Relaxed surfaces of Al3BN4 (Cm)

Miller indices refer to the conventional cell with roughly a = 10.9 Å, b = 3.0 Å, c = 5.2 Å, beta = 117.6°. A slab's termination, or an adsorbate's site, needn't be the most stable one. Unless it was free, the lattice is the bulk crystal's, which may come from another functional.

A (010) slab with H added as an adsorbate (15 Al, 5 B, 1 H and 20 N atoms, net moment 1 μB), relaxed in RPBE with the first 24 atoms held:
41
Lattice="5.2354 0 0 0.1521 9.7251 0 0 0 19.9817" pbc="T T F"
N 1.856 0.485 5.531
N 1.767 5.634 5.755
N 0.318 7.739 5.8
Al 0.352 9.547 5.8
Al 1.7 2.217 5.913
Al 0.182 4.734 5.869
N 5.262 2.927 6.02
B 1.566 7.031 6.154
Al 2.759 9.599 7.139
N 4.375 0.65 7.151
B 4.405 2.337 7.232
N 2.867 2.908 7.206
Al 2.687 4.848 7.186
N 4.422 5.38 7.234
Al 4.458 7.212 7.219
N 2.55 7.655 7.291
N 1.767 0.477 8.741
Al 1.815 2.321 8.741
N 5.145 2.783 8.741
Al 5.278 4.699 8.741
N 1.779 5.516 8.741
B 1.764 7.127 8.741
N 0.274 7.773 8.741
Al 5.386 9.722 8.741
B 4.44 2.366 10.214
Al 4.437 7.167 10.213
N 2.532 7.674 10.186
N 4.369 0.627 10.298
N 2.891 2.908 10.255
Al 2.674 4.84 10.31
N 4.426 5.355 10.273
Al 2.765 9.615 10.331
B 1.62 7.01 11.288
N 0.06 2.865 11.413
Al 1.756 2.255 11.578
N 1.691 5.658 11.668
N 0.316 7.811 11.709
Al 0.346 9.716 11.687
Al 5.258 4.702 11.863
N 1.896 0.496 11.953
H 5.204 7.367 12.572

A (010) slab with H added as an adsorbate (15 Al, 5 B, 1 H and 20 N atoms, net moment 1 μB), relaxed in RPBE with the first 24 atoms held:
41
Lattice="5.2354 0 0 0.1521 9.7251 0 0 0 19.9817" pbc="T T F"
N 1.856 0.485 5.531
N 1.767 5.634 5.755
N 0.318 7.739 5.8
Al 0.352 9.547 5.8
Al 1.7 2.217 5.913
Al 0.182 4.734 5.869
N 5.262 2.927 6.02
B 1.566 7.031 6.154
Al 2.759 9.599 7.139
N 4.375 0.65 7.151
B 4.405 2.337 7.232
N 2.867 2.908 7.206
Al 2.687 4.848 7.186
N 4.422 5.38 7.234
Al 4.458 7.212 7.219
N 2.55 7.655 7.291
N 1.767 0.477 8.741
Al 1.815 2.321 8.741
N 5.145 2.783 8.741
Al 5.278 4.699 8.741
N 1.779 5.516 8.741
B 1.764 7.127 8.741
N 0.274 7.773 8.741
Al 5.386 9.722 8.741
B 4.15 2.148 9.851
N 2.617 7.696 10.139
N 4.268 0.745 10.159
N 2.845 2.921 10.27
Al 2.798 4.87 10.298
N 4.569 5.328 10.329
Al 4.518 7.2 10.27
Al 2.704 9.634 10.364
B 1.748 7.057 11.277
N 2.057 5.734 11.73
N 0.412 7.598 11.716
Al 1.755 2.301 11.788
N 1.767 0.524 11.91
Al 0.35 5.145 11.908
Al 0.349 9.392 12.275
N 0.522 3.422 12.52
H 5.051 2.887 13.029

A (010) slab (15 Al, 5 B and 20 N atoms), relaxed in RPBE with the first 24 atoms held:
40
Lattice="5.2354 0 0 0.1521 9.7251 0 0 0 19.9817" pbc="T T F"
N 1.856 0.485 5.531
N 1.767 5.634 5.755
N 0.318 7.739 5.8
Al 0.352 9.547 5.8
Al 1.7 2.217 5.913
Al 0.182 4.734 5.869
N 5.262 2.927 6.02
B 1.566 7.031 6.154
Al 2.759 9.599 7.139
N 4.375 0.65 7.151
B 4.405 2.337 7.232
N 2.867 2.908 7.206
Al 2.687 4.848 7.186
N 4.422 5.38 7.234
Al 4.458 7.212 7.219
N 2.55 7.655 7.291
N 1.767 0.477 8.741
Al 1.815 2.321 8.741
N 5.145 2.783 8.741
Al 5.278 4.699 8.741
N 1.779 5.516 8.741
B 1.764 7.127 8.741
N 0.274 7.773 8.741
Al 5.386 9.722 8.741
B 4.404 2.337 10.25
N 4.422 5.38 10.248
N 2.55 7.654 10.191
N 4.375 0.649 10.331
N 2.867 2.908 10.276
Al 2.687 4.848 10.295
Al 4.458 7.212 10.263
Al 2.758 9.598 10.343
B 1.566 7.03 11.328
N 5.261 2.926 11.462
Al 1.7 2.217 11.568
Al 0.182 4.733 11.612
N 1.767 5.633 11.726
N 0.318 7.738 11.681
Al 0.352 9.546 11.681
N 1.855 0.485 11.95

A (311) slab (18 Al, 6 B and 24 N atoms), relaxed in r2SCAN with the first 18 atoms held:
48
Lattice="5.9739 0 0 0.074 7.0353 0 0 0 24.3969" pbc="T T F"
Al 0.033 3.151 10.369
Al 3.048 3.245 10.494
N 4.4 0.013 10.711
B 3.004 6.055 10.934
N 1.724 7.033 10.896
Al 0.125 6.049 11.018
N 4.559 2.93 11.438
N 1.518 3.067 11.538
Al 4.508 1.257 12.136
Al 1.549 1.352 12.261
N 2.975 5.155 12.478
B 1.505 4.162 12.701
N 0.225 5.139 12.663
Al 4.599 4.155 12.784
N 3.059 1.036 13.205
N 0.018 1.173 13.305
Al 3.083 6.399 13.903
Al 0.124 6.493 14.028
N 1.537 3.599 7.428
N 4.83 3.647 7.457
Al 5.831 0.572 7.655
Al 3.192 2.879 7.656
B 0.209 3.126 7.823
N 1.467 6.794 7.772
N 4.386 6.914 8.145
Al 1.566 5.143 8.483
Al 4.58 5.144 8.606
N 0.213 1.99 8.876
Al 1.697 0.854 9.198
N 3.232 1.851 9.221
B 4.124 0.661 9.338
N 0.102 4.841 9.646
N 3.036 4.978 9.742
B 0.088 2.519 14.011
N 1.394 3.261 14.121
N 4.799 3.175 14.304
Al 3.079 2.374 14.708
N 4.577 6.243 15.022
N 1.599 6.089 15.099
Al 4.638 4.565 15.762
Al 1.483 4.269 15.893
B 4.502 0.298 16.046
Al 1.492 0.411 16.323
N 3.259 1.063 16.318
N 3.165 3.66 16.286
N 5.699 0.894 16.627
N 5.926 3.895 16.819
Al 4.688 2.486 16.937

A (51-1) slab (36 Al, 12 B and 48 N atoms), relaxed in r2SCAN with the first 36 atoms held:
96
Lattice="5.9739 0 0 0.1012 14.1765 0 0 0 24.4427" pbc="T T F"
B 1.431 5.94 10.467
Al 4.525 6.024 10.468
B 1.481 13.028 10.467
Al 4.576 13.112 10.468
N 1.351 0.46 11.248
N 4.575 0.646 11.249
N 1.402 7.549 11.248
N 4.626 7.734 11.249
Al 2.974 3.809 11.549
Al 3.025 10.898 11.549
N 1.444 4.864 11.648
N 1.494 11.952 11.648
Al 5.933 3.692 11.653
Al 5.984 10.781 11.653
N 4.485 4.774 11.792
N 4.535 11.863 11.792
Al 2.975 0.842 12.222
B 5.855 0.758 12.221
B 5.905 7.846 12.221
Al 3.026 7.93 12.222
N 5.826 2.366 13.002
N 3.076 2.552 13.003
N 5.876 9.455 13.002
N 3.126 9.64 13.003
Al 1.475 5.715 13.303
Al 1.525 12.804 13.303
Al 4.434 5.598 13.406
N 5.918 6.77 13.402
Al 4.485 12.687 13.406
N 5.969 13.858 13.402
N 2.986 6.681 13.545
N 3.036 13.769 13.545
Al 1.476 2.748 13.975
B 4.355 2.664 13.975
Al 1.526 9.836 13.975
B 4.406 9.752 13.975
N 5.148 10.566 7.228
B 4.82 9.344 7.4
N 1.708 4.116 7.847
N 2.12 11.761 7.785
Al 2.856 2.592 7.95
N 4.185 4.166 7.966
N 4.564 8.07 8.015
N 1.492 1.01 8.107
N 1.547 8.119 8.077
Al 2.763 13.722 8.132
Al 5.867 0.177 8.181
N 4.171 0.82 8.151
Al 0.154 7.072 8.218
Al 2.977 7.125 8.152
B 2.91 4.723 8.399
Al 0.397 11.272 8.388
Al 5.968 4.135 8.597
B 2.75 11.475 9.004
N 0.173 12.936 9.419
N 0.154 5.825 9.534
N 2.854 5.857 9.513
Al 1.528 8.899 9.789
Al 4.565 9.084 9.842
N 3.01 10.138 9.819
N 2.894 12.82 9.769
Al 1.379 1.727 9.912
Al 4.437 1.806 9.857
N 0.12 10.048 9.912
N 2.895 2.696 10.021
N 5.92 2.853 9.968
N 4.565 4.07 14.596
N 4.538 11.24 14.638
N 1.533 4.482 14.779
N 1.536 11.561 14.772
Al 5.865 0.617 15.043
N 4.324 1.587 15.146
Al 5.791 7.632 15.146
N 4.306 8.724 15.118
Al 2.893 0.441 15.187
Al 2.88 7.531 15.208
N 1.381 8.584 15.377
N 1.437 1.607 15.47
Al 5.927 4.791 15.679
Al 5.888 11.779 15.806
B 2.492 11.753 15.946
B 2.352 4.887 15.969
Al 4.311 3 16.26
N 2.602 6.186 16.415
N 5.403 6.345 16.376
Al 4.257 10.068 16.367
N 2.652 13.238 16.403
N 6.011 13.539 16.437
B 1.352 13.504 16.636
Al 1.281 9.704 16.813
Al 1.337 2.832 16.86
N 2.72 10.736 16.927
N 2.865 3.841 16.996
N 5.768 10.534 17.147
N 5.745 3.604 17.156
Al 4.066 5.512 17.215

A (71-1) slab (24 Al, 8 B and 32 N atoms), relaxed in r2SCAN with the first 27 atoms held:
64
Lattice="5.9739 0 0 -1.4487 9.1637 0 0 0 23.8893" pbc="T T F"
Al 4.473 2.204 9.802
Al 1.459 2.109 9.925
N 0.01 3.198 9.855
N 1.402 8.023 10.147
N 4.626 8.205 10.112
B -0.069 8.501 11.045
Al 3.026 8.584 11.03
N 1.444 5.465 11.053
Al 2.974 4.411 11.158
N 4.485 5.404 11.211
Al -0.041 4.316 11.282
N 1.351 1.066 11.503
N 4.575 1.248 11.469
B -0.119 1.544 12.402
Al 2.975 1.627 12.386
N -0.056 7.671 12.41
Al 1.475 6.617 12.515
Al 4.434 6.522 12.638
N 2.986 7.611 12.568
N 3.076 3.454 12.825
N -0.148 3.272 12.86
Al 1.476 3.833 13.743
N -0.106 0.714 13.766
B 4.355 3.751 13.758
N 2.935 0.654 13.924
Al -0.024 8.824 13.871
Al 2.935 8.729 13.995
Al 2.151 2.233 7.008
N 1.495 7.816 6.986
N 4.931 3.244 7.184
N 4.422 7.629 7.25
B 4.267 2.074 7.261
Al 2.878 6.786 7.313
Al 0.039 6.913 7.292
N 1.841 3.987 7.504
Al 0.141 4.084 8.21
N 1.497 1.037 8.363
N 4.439 0.973 8.386
Al 1.487 9.016 8.387
Al 4.534 9.106 8.369
B 2.618 4.325 8.625
N 0.157 5.901 8.831
N 2.814 5.818 8.934
Al 4.521 6.399 9.637
N 2.94 3.281 9.735
B 1.401 6.305 9.733
N 4.521 5.376 14.191
N 1.531 5.678 14.233
N 4.278 2.958 15.092
Al -0.014 6.091 15.191
Al -0.265 1.825 15.291
B 2.499 6.05 15.33
Al 2.898 1.769 15.41
N 1.334 2.753 15.502
N 2.766 7.531 15.556
N 0.112 7.977 15.673
Al 4.258 4.519 16.034
B 1.598 8.351 16.092
Al 4.347 8.22 16.405
N 2.7 5.222 16.502
N 3.472 0.445 16.632
N 4.993 0.644 16.628
Al 1.252 4.205 16.626
N -0.22 5.147 16.758

A (100) slab (18 Al, 6 B and 24 N atoms), relaxed in r2SCAN with the first 20 atoms held:
48
Lattice="5.9739 0 0 2.9753 5.1803 0 0 0 28.3177" pbc="T T F"
Al 3.083 0.055 11.759
Al 1.583 2.646 11.759
Al 0.124 0.071 11.915
Al 4.598 2.662 11.915
N 1.634 0.946 12.39
N 6.109 3.536 12.39
N 4.567 0.915 12.556
N 3.068 3.505 12.556
B 4.554 0.907 14.153
Al 1.674 0.969 14.21
B 3.055 3.497 14.153
Al 6.149 3.559 14.21
N 0.05 0.029 14.668
N 4.525 2.619 14.668
N 3.274 0.166 14.793
N 1.775 2.756 14.793
Al 0.158 0.092 16.558
Al 4.633 2.682 16.558
Al 3.173 0.108 16.714
Al 1.673 2.698 16.714
Al 8.885 5.168 7.197
Al 2.98 0.094 7.486
N 4.485 0.966 7.455
N 2.86 3.467 7.512
N 1.4 0.867 7.779
Al 7.305 2.655 7.846
N 5.802 3.565 7.921
Al 4.628 1.06 9.281
Al 3.133 3.513 9.321
B 5.6 3.741 9.311
B 1.524 0.879 9.498
N 2.892 0.015 9.866
N 1.726 2.375 9.887
N 0.172 0.14 10.007
N 4.69 2.783 10.043
N 3.176 3.573 17.212
N 1.657 0.95 17.293
N 4.697 0.981 17.327
N 6.097 3.533 17.276
B 6.105 3.129 18.717
B 1.872 1.3 18.763
Al 2.993 3.503 19.053
N 7.357 2.588 19.212
Al 4.723 1.022 19.293
N 4.863 2.968 19.545
N 2.936 0.632 19.555
N 3.042 5.097 19.94
Al 4.748 4.688 20.276

A (201) slab (24 Al, 8 B and 32 N atoms), relaxed in r2SCAN with the first 24 atoms held:
64
Lattice="5.9856 0 0 1.4964 9.059 0 0 0 24.8761" pbc="T T F"
N 2.993 7.241 10.577
N 5.986 7.241 10.577
Al 1.496 4.097 11.025
Al 4.489 4.097 11.025
N 2.993 2.992 11.091
N 5.986 2.992 11.091
Al 1.496 0.016 11.182
Al 4.489 0.016 11.182
N 2.993 0.54 12.197
N 5.986 0.54 12.197
Al 2.993 6.345 12.246
Al 5.986 6.345 12.246
B 2.993 2.133 12.438
B 5.986 2.133 12.438
N 1.496 5.326 12.353
N 4.489 5.326 12.353
N 1.496 2.567 13.316
N 4.489 2.567 13.316
N 2.993 7.377 13.83
N 5.986 7.377 13.83
Al 1.496 8.482 13.764
Al 4.489 8.482 13.764
Al 1.496 4.401 13.921
Al 4.489 4.401 13.921
B 1.64 2.949 7.806
N 2.961 3.037 7.966
N 6.306 3.055 7.977
N 1.727 7.431 8.34
Al 3.192 4.856 8.357
Al 6.138 4.879 8.363
N 4.721 7.401 8.352
Al 3.229 8.284 8.692
Al 6.214 8.293 8.678
N 1.591 0.858 9.503
N 4.582 0.874 9.487
Al 3.086 1.937 9.514
Al 6.066 1.944 9.502
N 1.671 5.218 9.451
N 4.661 5.179 9.473
B 1.865 6.696 9.643
B 4.847 6.689 9.664
N 2.958 4.939 14.888
N 6.016 4.975 14.882
Al 1.488 1.65 14.988
B 6.337 6.424 14.971
N 5.934 0.654 15.134
Al 4.456 1.751 15.06
N 3.002 0.623 15.158
B 2.889 6.505 15.206
N 1.465 6.885 15.836
N 3.965 6.977 16.131
N 4.427 2.967 16.371
N 1.492 2.83 16.604
Al 5.896 3.939 16.64
Al 3.03 4.085 16.629
Al 7.336 8.659 16.69
Al 4.442 8.659 16.76
B 1.435 1.68 17.354
N 1.388 0.385 17.605
Al 1.24 6.262 17.673
Al 4.615 6.274 17.733
N 5.922 7.978 17.7
N 2.921 5.521 17.897
N 5.929 5.098 17.972
